Relaxed structures from a DFT study of one H2O molecule in amorphous SiOₓ with x = 1.75 (modelled as Si40O70)

They can include metastable forms, forms that only their symmetry keeps from distorting, and reference structures, such as a clean host or a free molecule. Many lattices were held, and may come from another functional. Learned potentials proposed many of the starting structures, and made any amorphous part.

A cell of the film with one added H2O (2 H, 71 O and 40 Si atoms), relaxed in r2SCAN+rVV10:
113
Lattice="11.761 0.0238 -0.1017 0.0239 11.9247 -0.0263 -0.1014 -0.0263 11.8076" pbc="T T T"
Si 3.414 4.847 0.161
Si 7.558 3.285 0.287
Si 5.558 5.672 0.461
O 6.404 4.316 0.701
Si 1.797 10.816 0.714
O 10.62 0.655 0.788
Si 0.481 0.862 0.936
Si 9.682 11.28 0.994
O 9.855 7.288 1.056
O 11.027 3.843 1.198
O 7.935 2.339 1.53
O 1.484 7.411 1.455
O 2.674 5.082 1.595
O 5.678 6.558 1.813
O 10.593 10.203 1.778
O 8.36 11.679 1.826
Si 1.585 6.031 2.341
O 0.877 1.492 2.364
Si 11.446 4.709 2.534
Si 7.908 1.124 2.592
Si 9.597 7.12 2.659
Si 2.268 10.127 2.896
O 8.016 7.112 2.968
O 10.236 5.676 3.074
O 3.505 9.085 3.136
O 6.398 0.996 3.173
Si 6.481 6.675 3.207
Si 10.988 9.793 3.297
O 10.274 8.345 3.513
O 0.839 9.583 3.516
O 2.654 11.475 3.693
O 8.999 1.331 3.782
Si 0.439 1.985 3.841
O 0.042 3.575 3.785
O 2.08 6.447 3.83
O 6.459 5.228 3.945
O 5.711 7.818 4.058
O 10.514 11.038 4.257
Si 4.44 8.744 4.424
Si 10.355 0.759 4.498
Si 5.896 1.266 4.693
O 1.777 1.789 4.754
O 4.297 1.111 4.947
Si 2.774 0.528 4.983
O 6.39 2.767 5.051
O 4.928 10.124 5.104
Si 5.952 4.314 5.171
O 4.326 4.331 5.264
Si 2.392 6.779 5.385
O 3.498 7.969 5.49
O 6.625 0.126 5.608
O 10.251 1.142 6.08
O 1.032 7.25 6.15
Si 5.767 10.868 6.264
O 2.337 11.624 6.285
Si 3.337 4.959 6.407
O 6.561 4.958 6.535
O 2.137 4.005 6.899
O 6.587 9.738 7.045
H 11.403 4.732 7.114
O 0.859 1.92 7.285
O 4.83 11.607 7.347
Si 11.212 1.185 7.396
O 1.519 9.425 7.544
Si 0.887 7.947 7.606
Si 1.552 11.036 7.591
O 0.011 11.545 7.635
O 3.53 1.942 7.835
O 4.245 5.097 7.762
Si 2.099 2.731 7.881
O 10.983 4.46 7.943
O 11.089 7.956 7.908
Si 5.849 5.256 7.954
O 8.488 8.496 8.159
Si 4.767 0.984 8.312
O 6.147 1.805 8.286
O 6.031 6.768 8.456
Si 7.255 9.497 8.486
H 11.568 4.778 8.646
O 8.563 2.728 8.655
O 1.7 7.046 8.69
Si 9.935 8.522 8.867
O 2.262 11.462 8.991
O 6.419 4.265 9.091
O 7.831 10.902 9.074
Si 9.975 2.092 9.162
Si 7.052 2.777 9.209
O 10.301 10.058 9.252
O 1.782 3.077 9.431
O 6.253 8.951 9.645
O 4.565 0.43 9.823
Si 5.531 7.516 9.807
O 9.636 0.683 9.921
O 3.924 7.734 9.916
Si 9.216 11.08 9.897
Si 2.434 7.109 10.146
O 9.727 7.681 10.229
Si 3.032 0.182 10.293
O 10.593 3.053 10.329
O 2.567 5.592 10.735
Si 2.184 2.267 10.796
O 7.023 2.383 10.791
O 10.887 5.544 11.096
O 5.997 6.621 11.075
O 9.056 10.614 11.433
Si 10.303 4.099 11.523
Si 10.586 7.107 11.466
O 0.838 1.942 11.646
O 3.199 3.227 11.639
O 3.002 11.135 11.57
O 8.706 4.198 11.703
Si 0.949 7.962 11.768
O 0.878 9.589 11.772

A cell of the film with one added H2O (2 H, 71 O and 40 Si atoms), relaxed in r2SCAN+rVV10:
113
Lattice="11.761 0.0238 -0.1017 0.0239 11.9247 -0.0263 -0.1014 -0.0263 11.8076" pbc="T T T"
Si 3.417 4.856 0.159
Si 7.554 3.263 0.28
Si 5.564 5.676 0.465
O 6.434 4.334 0.672
Si 1.801 10.816 0.719
O 10.621 0.651 0.806
Si 0.482 0.859 0.939
O 9.855 7.32 1.05
Si 9.695 11.264 1.005
O 11.047 3.831 1.171
O 1.474 7.421 1.439
O 7.905 2.311 1.524
O 2.648 5.088 1.582
O 5.676 6.554 1.821
O 10.618 10.199 1.788
O 8.363 11.655 1.82
H 4.226 2.61 1.935
Si 1.567 6.047 2.331
O 0.896 1.495 2.362
Si 11.439 4.707 2.512
Si 7.899 1.097 2.59
Si 9.596 7.125 2.648
O 4.447 2.974 2.804
Si 2.272 10.132 2.904
O 10.216 5.665 3.037
O 8.017 7.132 2.955
H 3.656 3.449 3.094
O 3.519 9.099 3.126
O 6.403 0.939 3.182
Si 6.487 6.683 3.209
Si 11.003 9.782 3.308
O 10.288 8.333 3.518
O 0.852 9.57 3.53
O 2.643 11.48 3.708
O 9.007 1.32 3.762
Si 0.438 1.986 3.837
O 0.042 3.574 3.762
O 2.085 6.443 3.817
O 6.486 5.248 3.959
O 5.719 7.831 4.055
O 10.525 11.03 4.264
Si 4.448 8.755 4.419
Si 10.354 0.751 4.49
Si 5.87 1.282 4.678
O 1.774 1.8 4.758
Si 2.765 0.532 5
O 4.288 1.087 5.007
O 6.392 2.767 5.053
O 4.932 10.132 5.103
Si 5.954 4.313 5.157
O 4.326 4.363 5.263
Si 2.388 6.792 5.374
O 3.497 7.98 5.474
O 6.613 0.155 5.618
O 10.237 1.136 6.071
O 1.028 7.28 6.124
Si 5.767 10.887 6.26
O 2.304 11.639 6.302
Si 3.338 4.984 6.413
O 6.564 4.945 6.535
O 2.153 4.013 6.897
O 6.602 9.763 7.038
O 0.797 1.998 7.298
Si 11.188 1.198 7.39
O 4.817 11.589 7.36
O 1.479 9.434 7.549
Si 0.881 7.94 7.593
Si 1.536 11.039 7.609
O 0.005 11.577 7.662
O 3.491 1.918 7.829
O 4.25 5.119 7.766
Si 2.085 2.751 7.882
O 11.084 7.923 7.909
Si 5.856 5.261 7.951
O 8.491 8.503 8.143
Si 4.743 0.979 8.303
O 6.115 1.816 8.275
O 6.052 6.769 8.461
Si 7.261 9.507 8.478
O 8.545 2.703 8.673
O 1.723 7.054 8.663
Si 9.934 8.511 8.858
O 2.251 11.45 9.011
O 6.421 4.269 9.092
O 7.851 10.901 9.084
Si 9.951 2.056 9.183
Si 7.023 2.769 9.211
O 10.317 10.044 9.247
O 1.795 3.086 9.439
O 6.258 8.96 9.635
O 4.556 0.439 9.823
Si 5.535 7.525 9.803
O 3.928 7.745 9.901
Si 9.235 11.054 9.911
O 9.656 0.662 9.963
Si 2.441 7.107 10.124
O 9.706 7.678 10.221
Si 3.028 0.182 10.302
O 10.616 3.084 10.261
O 2.59 5.593 10.72
Si 2.176 2.268 10.798
O 6.988 2.364 10.789
O 10.87 5.556 11.107
O 5.986 6.638 11.082
O 9.087 10.581 11.443
Si 10.321 4.093 11.496
Si 10.577 7.12 11.457
O 0.825 1.941 11.642
O 3.014 11.149 11.59
O 3.191 3.221 11.666
O 8.723 4.135 11.676
Si 0.948 7.967 11.744
O 0.895 9.595 11.756

A cell of the film with one added H2O (2 H, 71 O and 40 Si atoms), relaxed in r2SCAN+rVV10:
113
Lattice="11.761 0.0238 -0.1017 0.0239 11.9247 -0.0263 -0.1014 -0.0263 11.8076" pbc="T T T"
H 4.209 9.405 0.082
Si 3.416 4.861 0.156
Si 7.547 3.281 0.289
Si 5.552 5.688 0.448
O 3.984 8.538 0.455
O 6.412 4.334 0.693
Si 1.797 10.815 0.724
O 10.618 0.653 0.801
Si 0.479 0.862 0.946
O 9.873 7.333 1.049
Si 9.695 11.269 1.011
O 11.037 3.823 1.186
H 4.096 8.615 1.418
O 7.906 2.328 1.535
O 1.458 7.409 1.455
O 2.67 5.087 1.587
O 5.705 6.566 1.805
O 10.618 10.215 1.808
O 8.356 11.667 1.819
Si 1.58 6.031 2.336
O 0.878 1.471 2.382
Si 11.447 4.7 2.521
Si 7.897 1.109 2.591
Si 9.614 7.13 2.645
Si 2.264 10.143 2.917
O 10.23 5.672 3.039
O 8.033 7.137 2.961
O 3.529 9.108 3.143
O 6.39 0.961 3.179
Si 6.504 6.685 3.196
Si 11.001 9.788 3.325
O 10.295 8.336 3.527
O 0.853 9.584 3.551
O 2.666 11.478 3.723
O 8.991 1.313 3.779
O 0.027 3.566 3.776
O 2.098 6.454 3.817
Si 0.429 1.982 3.851
O 6.486 5.243 3.941
O 5.723 7.831 4.043
O 10.517 11.029 4.286
Si 4.46 8.75 4.444
Si 10.345 0.751 4.509
Si 5.892 1.269 4.694
O 1.765 1.791 4.771
Si 2.771 0.54 5.008
O 4.294 1.124 4.965
O 6.396 2.772 5.015
O 4.944 10.132 5.115
Si 5.973 4.321 5.158
O 4.35 4.358 5.258
Si 2.393 6.786 5.376
O 3.505 7.976 5.487
O 6.623 0.147 5.63
O 10.224 1.133 6.091
O 1.032 7.282 6.115
Si 5.771 10.882 6.281
O 2.329 11.642 6.313
Si 3.36 4.982 6.407
O 6.608 4.933 6.525
O 2.177 4.017 6.903
O 6.598 9.761 7.061
O 0.792 2.011 7.286
Si 11.192 1.198 7.399
O 4.818 11.606 7.358
O 1.491 9.427 7.549
Si 0.863 7.939 7.584
Si 1.548 11.032 7.613
O 4.288 5.132 7.746
O 0.022 11.58 7.659
O 3.487 1.92 7.841
Si 2.079 2.756 7.884
Si 5.894 5.265 7.937
O 11.055 7.963 7.856
O 8.475 8.503 8.176
Si 4.742 0.988 8.316
O 6.117 1.818 8.284
O 6.125 6.771 8.428
Si 7.246 9.502 8.508
O 8.551 2.695 8.668
O 1.645 7.029 8.671
Si 9.935 8.522 8.855
O 2.257 11.442 9.02
O 6.439 4.27 9.084
O 7.826 10.898 9.118
Si 9.952 2.054 9.197
Si 7.033 2.772 9.215
O 10.305 10.06 9.241
O 1.767 3.082 9.437
O 6.224 8.954 9.647
O 3.918 7.673 9.697
O 4.553 0.44 9.832
Si 5.524 7.497 9.757
Si 9.223 11.055 9.924
O 9.638 0.663 9.974
Si 2.44 7.103 10.097
O 9.75 7.68 10.217
Si 3.019 0.202 10.305
O 10.599 3.082 10.282
O 2.587 5.6 10.72
Si 2.167 2.284 10.803
O 6.998 2.377 10.795
O 5.972 6.602 11.031
O 10.881 5.555 11.124
Si 10.313 4.101 11.513
Si 10.617 7.128 11.463
O 9.089 10.573 11.455
O 3.19 3.235 11.642
O 3.02 11.163 11.597
O 0.824 1.948 11.657
O 8.714 4.16 11.693
Si 0.995 7.964 11.747
O 0.896 9.596 11.766

A cell of the film with one added H2O (2 H, 71 O and 40 Si atoms), relaxed in r2SCAN+rVV10:
113
Lattice="11.761 0.0238 -0.1017 0.0239 11.9247 -0.0263 -0.1014 -0.0263 11.8076" pbc="T T T"
Si 3.425 4.855 0.159
H 4.816 10.11 0.237
Si 7.557 3.265 0.286
H 6.305 9.76 0.279
Si 5.572 5.664 0.48
O 5.44 9.455 0.588
O 6.413 4.298 0.706
Si 1.799 10.82 0.727
O 10.61 0.645 0.794
Si 0.471 0.86 0.937
Si 9.67 11.273 1.007
O 9.861 7.333 1.052
O 11.039 3.844 1.169
O 7.941 2.321 1.526
O 1.476 7.416 1.452
O 2.675 5.093 1.588
O 10.586 10.199 1.785
O 8.343 11.666 1.836
O 5.671 6.503 1.857
Si 1.589 6.038 2.34
O 0.868 1.478 2.369
Si 11.447 4.712 2.512
Si 7.9 1.119 2.599
Si 9.602 7.133 2.65
Si 2.274 10.141 2.912
O 10.229 5.677 3.037
O 8.022 7.138 2.952
O 6.393 1.011 3.189
Si 6.497 6.685 3.223
O 3.493 9.089 3.15
Si 10.99 9.794 3.305
O 10.288 8.342 3.524
O 0.84 9.604 3.521
O 2.663 11.489 3.71
O 8.998 1.328 3.78
Si 0.432 1.991 3.841
O 0.026 3.573 3.762
O 2.085 6.45 3.828
O 6.523 5.256 4
O 5.728 7.834 4.064
O 10.509 11.039 4.264
Si 4.45 8.752 4.419
Si 10.35 0.758 4.501
Si 5.899 1.287 4.712
O 1.772 1.807 4.753
Si 2.776 0.553 4.991
O 4.298 1.14 4.965
O 6.409 2.781 5.073
O 4.931 10.136 5.103
Si 5.991 4.335 5.208
O 4.366 4.366 5.285
Si 2.403 6.788 5.383
O 3.517 7.972 5.489
O 6.622 0.142 5.625
O 10.227 1.139 6.084
O 1.047 7.276 6.143
Si 5.767 10.872 6.266
O 2.33 11.668 6.303
Si 3.36 4.986 6.419
O 6.597 4.956 6.587
O 2.177 4.012 6.9
O 6.594 9.744 7.045
O 0.797 2.009 7.284
Si 11.192 1.206 7.392
O 4.825 11.599 7.356
O 1.506 9.453 7.523
Si 0.917 7.957 7.604
Si 1.551 11.055 7.598
O 0.017 11.585 7.653
O 3.494 1.917 7.845
O 4.262 5.139 7.778
Si 2.086 2.753 7.882
O 11.126 7.949 7.941
Si 5.863 5.278 7.992
O 8.532 8.524 8.127
Si 4.747 0.979 8.314
O 6.119 1.815 8.287
O 6.068 6.78 8.509
Si 7.287 9.502 8.471
O 8.544 2.713 8.668
O 1.773 7.094 8.677
Si 9.962 8.534 8.871
O 2.252 11.457 9.011
O 6.41 4.265 9.126
O 7.861 10.914 9.058
Si 9.951 2.07 9.184
Si 7.027 2.771 9.222
O 10.329 10.068 9.275
O 1.774 3.078 9.435
O 6.321 8.961 9.661
O 4.557 0.428 9.831
Si 5.573 7.537 9.865
O 3.966 7.759 9.946
Si 9.227 11.073 9.912
O 9.649 0.679 9.968
Si 2.474 7.126 10.146
O 9.711 7.704 10.232
Si 3.021 0.195 10.302
O 10.605 3.097 10.266
O 2.6 5.605 10.725
Si 2.167 2.279 10.803
O 7.008 2.354 10.797
O 10.862 5.569 11.1
O 6.043 6.609 11.107
O 9.027 10.607 11.445
Si 10.309 4.111 11.498
Si 10.586 7.132 11.462
O 0.815 1.942 11.643
O 3.185 3.231 11.645
O 3.02 11.146 11.589
O 8.71 4.16 11.676
Si 0.963 7.965 11.758
O 0.896 9.596 11.771

A cell of the film with one added H2O (2 H, 71 O and 40 Si atoms), relaxed in r2SCAN+rVV10:
113
Lattice="11.761 0.0238 -0.1017 0.0239 11.9247 -0.0263 -0.1014 -0.0263 11.8076" pbc="T T T"
Si 3.438 4.811 0.109
Si 7.565 3.25 0.276
Si 5.593 5.649 0.432
O 6.419 4.28 0.706
Si 1.814 10.798 0.699
O 10.634 0.631 0.802
Si 0.495 0.84 0.929
Si 9.715 11.242 1.003
O 9.869 7.303 1.066
O 11.014 3.789 1.181
O 1.489 7.369 1.437
O 7.974 2.303 1.506
O 2.69 5.039 1.544
O 5.695 6.514 1.803
O 10.631 10.185 1.804
O 8.366 11.636 1.794
Si 1.596 5.974 2.299
O 0.899 1.461 2.358
Si 11.447 4.668 2.507
Si 7.925 1.086 2.564
Si 9.616 7.104 2.663
Si 2.294 10.112 2.878
O 10.247 5.649 3.047
O 8.033 7.105 2.965
O 6.411 0.991 3.137
O 3.557 9.088 3.074
Si 6.505 6.637 3.192
Si 11.029 9.758 3.316
O 10.307 8.313 3.532
O 0.881 9.542 3.514
O 2.673 11.448 3.696
O 9.022 1.277 3.751
Si 0.451 1.96 3.831
O 0.039 3.542 3.764
O 2.088 6.378 3.794
O 6.515 5.197 3.941
O 5.71 7.761 4.049
O 10.56 11.001 4.282
Si 4.465 8.729 4.373
Si 10.37 0.722 4.49
Si 5.916 1.247 4.664
O 1.796 1.781 4.737
O 4.313 1.108 4.914
Si 2.794 0.523 4.968
O 6.423 2.74 5.042
O 4.974 10.076 5.093
Si 6.002 4.291 5.171
O 4.376 4.325 5.257
Si 2.39 6.734 5.341
O 3.448 7.981 5.405
O 6.645 0.098 5.551
O 10.229 1.113 6.069
O 1.044 7.19 6.137
Si 5.807 10.841 6.252
O 2.332 11.636 6.278
Si 3.388 4.958 6.395
O 6.612 4.932 6.54
O 2.178 4.023 6.884
O 6.757 9.81 7.009
H 3.725 8.663 7.052
O 0.788 2.025 7.22
O 4.869 11.649 7.282
Si 11.194 1.216 7.372
O 1.404 9.424 7.427
Si 0.896 7.9 7.584
Si 1.536 11.024 7.561
O 0.034 11.608 7.679
O 3.478 1.905 7.807
Si 2.076 2.747 7.845
O 4.292 5.09 7.752
O 4.288 9.017 7.758
Si 5.894 5.251 7.956
O 11.123 7.821 7.959
O 8.535 8.458 8.142
Si 4.753 0.991 8.271
O 6.11 1.846 8.267
H 3.705 9.46 8.385
O 6.067 6.756 8.467
Si 7.317 9.484 8.474
O 8.56 2.652 8.674
O 1.845 7.133 8.656
Si 9.965 8.454 8.874
O 2.311 11.321 8.966
O 6.471 4.269 9.1
O 7.917 10.871 9.093
Si 9.975 2.033 9.187
Si 7.043 2.759 9.215
O 10.378 9.986 9.244
O 1.749 3.044 9.401
O 6.337 8.937 9.654
O 4.558 0.414 9.778
Si 5.587 7.513 9.821
O 9.738 0.618 9.948
Si 9.305 11.012 9.905
O 3.99 7.702 10.104
Si 2.48 7.092 10.16
O 9.705 7.642 10.244
Si 3.03 0.145 10.255
O 10.609 3.064 10.276
O 2.573 5.55 10.688
Si 2.173 2.238 10.756
O 7.004 2.345 10.788
O 10.893 5.533 11.132
O 6.093 6.587 11.069
O 9.147 10.543 11.438
Si 10.31 4.078 11.504
Si 10.589 7.096 11.475
O 0.842 1.921 11.634
O 3.218 3.188 11.577
O 3.017 11.124 11.552
O 8.709 4.155 11.657
Si 0.96 7.933 11.752
O 0.905 9.563 11.764

A cell of the film with one added H2O (2 H, 71 O and 40 Si atoms), relaxed in r2SCAN+rVV10:
113
Lattice="11.761 0.0238 -0.1017 0.0239 11.9247 -0.0263 -0.1014 -0.0263 11.8076" pbc="T T T"
Si 3.347 4.836 0.146
Si 7.516 3.18 0.276
O 6.31 4.176 0.591
Si 5.498 5.569 0.56
Si 1.703 10.855 0.711
O 10.533 0.713 0.824
Si 0.398 0.904 0.926
O 9.844 7.395 1.036
Si 9.651 11.298 1.019
O 10.979 3.872 1.158
O 1.44 7.424 1.454
O 7.893 2.317 1.575
O 2.579 5.07 1.563
O 10.593 10.266 1.823
O 8.293 11.648 1.816
O 5.592 6.181 2.045
O 0.833 1.528 2.346
Si 1.53 6.037 2.335
Si 11.38 4.735 2.504
Si 7.856 1.086 2.612
Si 9.556 7.17 2.623
O 7.969 7.157 2.884
Si 2.206 10.209 2.89
O 10.166 5.71 3.017
O 3.487 9.214 3.042
O 6.356 0.958 3.213
Si 6.479 6.677 3.287
Si 10.968 9.814 3.334
O 10.233 8.37 3.52
O 0.819 9.604 3.549
O 11.703 3.618 3.654
O 2.598 11.546 3.702
O 8.96 1.288 3.784
Si 0.389 2.023 3.823
O 2.057 6.414 3.824
O 5.687 7.978 3.82
O 6.635 5.414 4.297
Si 4.42 8.827 4.316
O 10.498 11.042 4.318
Si 10.327 0.767 4.505
Si 5.865 1.311 4.721
O 1.741 1.877 4.727
Si 2.728 0.613 4.979
O 4.259 1.176 4.965
O 6.402 2.807 5.015
O 4.935 10.152 5.094
Si 6.044 4.349 5.356
O 4.422 4.418 5.398
Si 2.392 6.826 5.356
O 3.426 8.079 5.355
O 6.568 0.184 5.681
O 10.198 1.199 6.072
O 1.033 7.276 6.138
Si 5.7 10.911 6.289
O 2.259 11.727 6.281
O 5.754 7.198 6.354
Si 3.401 5.086 6.483
H 6.698 7.359 6.505
O 6.651 4.697 6.828
H 5.312 7.913 6.829
O 2.196 4.114 6.934
O 6.497 9.803 7.145
O 0.764 2.108 7.231
O 4.693 11.604 7.337
Si 11.167 1.295 7.373
O 1.409 9.498 7.461
Si 0.872 7.985 7.581
Si 1.493 11.098 7.575
O -0.018 11.676 7.663
O 3.461 1.971 7.841
Si 2.057 2.821 7.866
O 4.258 5.252 7.872
O 11.073 7.941 7.903
O 8.463 8.554 8.116
Si 5.853 5.175 8.157
Si 4.672 0.978 8.31
O 6.107 1.702 8.28
Si 7.238 9.537 8.552
O 8.475 2.711 8.68
O 1.756 7.177 8.679
O 6.259 6.572 8.837
Si 9.918 8.549 8.834
O 2.216 11.446 8.987
O 7.828 10.93 9.136
Si 9.91 2.107 9.169
O 10.3 10.085 9.203
Si 6.967 2.65 9.267
O 6.206 4.078 9.3
O 1.709 3.102 9.419
O 6.295 8.92 9.718
O 4.482 0.445 9.83
O 9.674 0.691 9.936
O 3.997 7.688 9.945
Si 9.243 11.091 9.913
Si 5.61 7.478 10.008
Si 2.467 7.137 10.145
O 10.551 3.138 10.249
O 9.68 7.746 10.211
Si 2.948 0.197 10.295
O 2.543 5.607 10.711
O 7.051 2.177 10.827
Si 2.091 2.281 10.776
O 10.763 5.591 11.087
O 5.971 6.733 11.399
Si 10.551 7.16 11.44
O 9.111 10.603 11.441
Si 10.235 4.128 11.492
O 0.734 1.969 11.616
O 3.116 3.218 11.625
O 2.922 11.166 11.582
O 8.636 4.126 11.679
Si 0.94 7.974 11.756
O 0.823 9.601 11.773

A cell of the film (70 O and 40 Si atoms), relaxed in r2SCAN+rVV10:
110
Lattice="11.761 0.0238 -0.1017 0.0239 11.9247 -0.0263 -0.1014 -0.0263 11.8076" pbc="T T T"
O 0.975 9.619 -0.025
Si 3.41 4.848 0.162
Si 7.55 3.27 0.291
Si 5.555 5.669 0.481
O 6.414 4.317 0.707
Si 1.79 10.819 0.725
O 10.605 0.652 0.804
Si 0.467 0.86 0.943
Si 9.673 11.273 1.012
O 9.842 7.325 1.057
O 11.026 3.835 1.177
O 7.929 2.332 1.539
O 1.469 7.41 1.456
O 2.665 5.085 1.593
O 5.663 6.531 1.85
O 10.588 10.206 1.8
O 8.341 11.671 1.83
Si 1.575 6.03 2.342
O 0.867 1.481 2.374
Si 11.435 4.705 2.518
Si 7.896 1.118 2.6
Si 9.592 7.129 2.657
Si 2.267 10.138 2.908
O 10.218 5.672 3.044
O 8.011 7.132 2.968
O 3.509 9.098 3.135
O 6.389 1.001 3.189
Si 6.485 6.68 3.229
Si 10.99 9.79 3.315
O 10.281 8.338 3.527
O 0.841 9.588 3.53
O 2.653 11.482 3.713
O 8.992 1.32 3.784
Si 0.426 1.987 3.846
O 0.017 3.57 3.771
O 2.074 6.444 3.83
O 6.495 5.245 3.991
O 5.712 7.828 4.07
O 10.512 11.032 4.278
Si 4.437 8.752 4.427
Si 10.345 0.753 4.506
Si 5.89 1.278 4.709
O 1.765 1.802 4.76
Si 2.766 0.545 4.995
O 4.29 1.129 4.962
O 6.395 2.774 5.069
O 4.925 10.131 5.111
Si 5.971 4.325 5.205
O 4.347 4.359 5.287
Si 2.383 6.786 5.384
O 3.488 7.98 5.485
O 6.616 0.136 5.625
O 10.217 1.137 6.087
O 1.026 7.269 6.143
Si 5.757 10.874 6.274
O 2.318 11.656 6.303
Si 3.343 4.983 6.42
O 6.582 4.946 6.581
O 2.155 4.017 6.904
O 6.579 9.749 7.061
O 0.787 2.007 7.286
Si 11.182 1.204 7.396
O 4.811 11.607 7.353
O 1.481 9.444 7.527
Si 0.885 7.951 7.603
Si 1.539 11.048 7.602
O 0.007 11.584 7.658
O 3.485 1.925 7.835
O 4.248 5.129 7.778
Si 2.074 2.753 7.884
O 11.089 7.941 7.923
Si 5.849 5.263 7.988
O 8.492 8.511 8.154
Si 4.733 0.985 8.314
O 6.109 1.818 8.288
O 6.051 6.769 8.498
Si 7.257 9.506 8.496
O 8.534 2.712 8.679
O 1.733 7.084 8.682
Si 9.936 8.525 8.87
O 2.25 11.451 9.007
O 6.4 4.264 9.13
O 7.84 10.909 9.084
Si 9.942 2.066 9.19
Si 7.016 2.768 9.23
O 10.309 10.06 9.26
O 1.767 3.075 9.438
O 6.267 8.962 9.664
O 4.546 0.437 9.828
Si 5.54 7.529 9.839
O 3.934 7.753 9.94
Si 9.22 11.066 9.919
O 9.64 0.673 9.967
Si 2.441 7.12 10.147
O 9.707 7.692 10.233
Si 3.016 0.183 10.306
O 10.6 3.092 10.271
O 2.582 5.602 10.731
Si 2.162 2.269 10.803
O 6.993 2.358 10.806
O 10.861 5.563 11.112
O 5.999 6.641 11.116
Si 10.304 4.104 11.503
Si 10.573 7.126 11.469
O 9.058 10.594 11.45
O 0.812 1.943 11.65
O 3.181 3.227 11.644
O 2.997 11.139 11.585
O 8.704 4.159 11.676
Si 0.944 7.964 11.767
